Relaxed structures: Fm-3m KF(100) on Fm-3m SrO(100)

5 cells of KF(100) on 5 of SrO(100), with [03-1] along [01-3]; the film is strained by −2.4% and −2.4% in the plane and +1.1% along its normal. The learned potential PET-MAD placed the film on the substrate, for up to three pairs of terminations. DFT then relaxed up to 6 Å on each side of the interface, with the rest of the substrate held and the rest of the film rigid, and the same atoms of each slab alone.

The interface (35 F, 35 K, 35 O and 35 Sr atoms), relaxed in r2SCAN+rVV10:
140
Lattice="3.6408 7.2816 0 -7.2816 3.6408 0 0 0 48" pbc="T T F"
Sr 0 0 6.749
Sr -3.641 3.641 6.749
Sr 0 3.641 6.749
Sr -3.641 7.282 6.749
Sr 0 7.282 6.749
O -1.821 1.816 6.82
O -5.462 5.457 6.82
O -1.822 5.457 6.82
O 1.819 5.457 6.82
O -1.822 9.098 6.82
O -0.001 0.001 9.301
Sr -1.82 1.822 9.3
O -3.642 3.642 9.301
O -0.001 3.642 9.301
Sr -5.461 5.463 9.3
Sr -1.82 5.463 9.3
Sr 1.821 5.463 9.3
O -3.642 7.283 9.301
O -0.001 7.283 9.301
Sr -1.82 9.104 9.3
Sr 0 0 11.881
O -1.82 1.82 11.881
Sr -3.641 3.641 11.881
Sr 0 3.641 11.881
O -5.461 5.461 11.881
O -1.82 5.461 11.881
O 1.82 5.461 11.881
Sr -3.641 7.282 11.881
Sr 0 7.282 11.881
O -1.82 9.102 11.881
O 0 0 14.455
Sr -1.82 1.82 14.455
O -3.641 3.641 14.455
O 0 3.641 14.455
Sr -5.461 5.461 14.455
Sr -1.82 5.461 14.455
Sr 1.82 5.461 14.455
O -3.641 7.282 14.455
O 0 7.282 14.455
Sr -1.82 9.102 14.455
Sr 0 0 17.03
O -1.82 1.82 17.03
Sr -3.641 3.641 17.03
Sr 0 3.641 17.03
O -5.461 5.461 17.03
O -1.82 5.461 17.03
O 1.82 5.461 17.03
Sr -3.641 7.282 17.03
Sr 0 7.282 17.03
O -1.82 9.102 17.03
Sr -1.823 1.82 19.598
O -7.269 3.637 19.625
O -3.653 3.645 19.625
O 0 3.628 19.619
Sr -5.466 5.481 19.589
Sr -1.792 5.461 19.62
Sr 1.792 5.461 19.616
O -3.642 7.282 19.627
O 0.003 7.29 19.613
Sr -1.81 9.078 19.592
O -1.824 1.825 22.08
Sr -3.667 3.659 22.091
O -1.808 5.441 22.098
O -5.439 5.474 22.116
O 1.813 5.481 22.097
Sr -3.645 7.288 22.114
O -1.841 9.081 22.112
Sr -3.611 10.904 22.079
Sr -0.032 3.593 22.228
Sr 0.038 7.314 22.239
F -0.282 2.873 24.982
F 0.373 7.853 24.959
K -5.051 6.043 25.129
K -2.139 8.313 25.141
K -2.815 3.147 25.237
K 0.051 5.366 25.23
K 2.917 7.555 25.248
F -5.41 3.542 25.254
F -2.527 5.723 25.387
F -4.654 8.616 25.354
K -0.299 2.83 27.872
F -2.844 3.137 27.862
K -5.41 3.541 27.879
F 0.052 5.36 27.889
K -2.522 5.732 27.917
F -5.077 6.078 27.898
F 2.939 7.573 27.855
K 0.393 7.888 27.881
F -2.109 8.283 27.895
K -4.66 8.622 27.905
F -0.313 2.808 30.557
K -2.861 3.172 30.557
F -5.41 3.536 30.557
K 0.051 5.356 30.557
F -2.497 5.721 30.557
K -5.046 6.085 30.557
K 2.964 7.541 30.557
F 0.415 7.905 30.557
K -2.133 8.269 30.557
F -4.682 8.633 30.557
K -0.313 2.808 33.223
F -2.861 3.172 33.223
K -5.41 3.536 33.223
F 0.051 5.356 33.223
K -2.497 5.721 33.223
F -5.046 6.085 33.223
F 2.964 7.541 33.223
K 0.415 7.905 33.223
F -2.133 8.269 33.223
K -4.682 8.633 33.223
F -0.313 2.808 35.889
K -2.861 3.172 35.889
F -5.41 3.536 35.889
K 0.051 5.356 35.889
F -2.497 5.721 35.889
K -5.046 6.085 35.889
K 2.964 7.541 35.889
F 0.415 7.905 35.889
K -2.133 8.269 35.889
F -4.682 8.633 35.889
K -0.304 2.815 38.558
F -2.856 3.178 38.566
K -5.401 3.543 38.558
F 0.056 5.363 38.566
K -2.489 5.728 38.558
F -5.041 6.091 38.566
F 2.969 7.547 38.566
K 0.424 7.912 38.558
F -2.128 8.275 38.566
K -4.673 8.64 38.558
F -0.314 2.808 41.206
K -2.862 3.172 41.229
F -5.411 3.536 41.206
K 0.051 5.357 41.229
F -2.499 5.72 41.206
K -5.046 6.085 41.229
K 2.963 7.541 41.229
F 0.414 7.905 41.206
K -2.134 8.269 41.229
F -4.683 8.633 41.206

The strained slab of Fm-3m KF(100) alone (35 F and 35 K atoms), relaxed in r2SCAN+rVV10:
70
Lattice="3.6408 7.2816 0 -7.2816 3.6408 0 0 0 30.24" pbc="T T F"
F -0.311 2.805 7.131
K -2.859 3.17 7.115
F -5.408 3.534 7.131
K 0.054 5.354 7.115
F -2.495 5.718 7.131
K -5.043 6.082 7.115
K 2.967 7.539 7.115
F 0.418 7.902 7.131
K -2.13 8.267 7.115
F -4.679 8.631 7.131
K -0.31 2.805 9.787
F -2.859 3.17 9.782
K -5.407 3.534 9.787
F 0.054 5.354 9.782
K -2.494 5.718 9.787
F -5.044 6.082 9.782
F 2.966 7.539 9.782
K 0.418 7.903 9.787
F -2.131 8.267 9.782
K -4.679 8.631 9.787
F -0.31 2.805 12.453
K -2.858 3.169 12.453
F -5.407 3.533 12.453
K 0.054 5.354 12.453
F -2.494 5.718 12.453
K -5.043 6.082 12.453
K 2.967 7.538 12.453
F 0.419 7.902 12.453
K -2.13 8.266 12.453
F -4.678 8.63 12.453
K -0.31 2.805 15.119
F -2.858 3.169 15.119
K -5.407 3.533 15.119
F 0.054 5.354 15.119
K -2.494 5.718 15.119
F -5.043 6.082 15.119
F 2.967 7.538 15.119
K 0.419 7.902 15.119
F -2.13 8.266 15.119
K -4.678 8.63 15.119
F -0.31 2.805 17.785
K -2.858 3.169 17.785
F -5.407 3.533 17.785
K 0.054 5.354 17.785
F -2.494 5.718 17.785
K -5.043 6.082 17.785
K 2.967 7.538 17.785
F 0.419 7.902 17.785
K -2.13 8.266 17.785
F -4.678 8.63 17.785
K -0.301 2.812 20.454
F -2.853 3.176 20.462
K -5.398 3.541 20.454
F 0.06 5.36 20.462
K -2.486 5.725 20.454
F -5.037 6.088 20.462
F 2.972 7.545 20.462
K 0.427 7.91 20.454
F -2.125 8.273 20.462
K -4.67 8.638 20.454
F -0.311 2.805 23.102
K -2.859 3.17 23.125
F -5.408 3.533 23.102
K 0.054 5.354 23.125
F -2.496 5.718 23.102
K -5.043 6.082 23.125
K 2.967 7.538 23.125
F 0.417 7.902 23.102
K -2.131 8.267 23.125
F -4.68 8.63 23.102
